Relaxed structures: I4/mmm In(001) on Pm-3m PrCd(110)

6 cells of In(001) on 3 of PrCd(110), with [100] along [1-11]; the film is strained by +0.8% and −5.0% in the plane and +4.6% along its normal. The learned potential PET-MAD placed the film on the substrate, for up to three pairs of terminations. DFT then relaxed up to 6 Å on each side of the interface, with the rest of the substrate held and the rest of the film rigid, and the same atoms of each slab alone.

The strained slab of I4/mmm In(001) alone (In30), relaxed in r2SCAN+rVV10:
30
Lattice="3.8496 5.4442 0 -7.6992 5.4442 0 0 0 23.04" pbc="T T F"
In 0.185 3.324 6.528
In -2.375 5.148 6.529
In 2.109 6.047 6.527
In -4.943 6.96 6.527
In -0.45 7.872 6.529
In -3.019 9.683 6.529
In 0.526 1.048 8.971
In -2.038 2.866 8.973
In 2.452 3.769 8.971
In -4.605 4.681 8.973
In -0.111 5.588 8.971
In -2.679 7.401 8.972
In 0.383 3.203 11.522
In -2.183 5.018 11.522
In 2.308 5.925 11.522
In -4.75 6.832 11.522
In -0.259 7.74 11.522
In -2.825 9.555 11.522
In -1.865 2.744 13.946
In -4.431 4.559 13.946
In 0.06 5.466 13.946
In -6.998 6.373 13.946
In -2.506 7.281 13.946
In -5.073 9.095 13.946
In 0.38 3.201 16.381
In -2.186 5.016 16.381
In 2.305 5.923 16.381
In -4.752 6.83 16.381
In -0.261 7.738 16.381
In -2.828 9.552 16.381
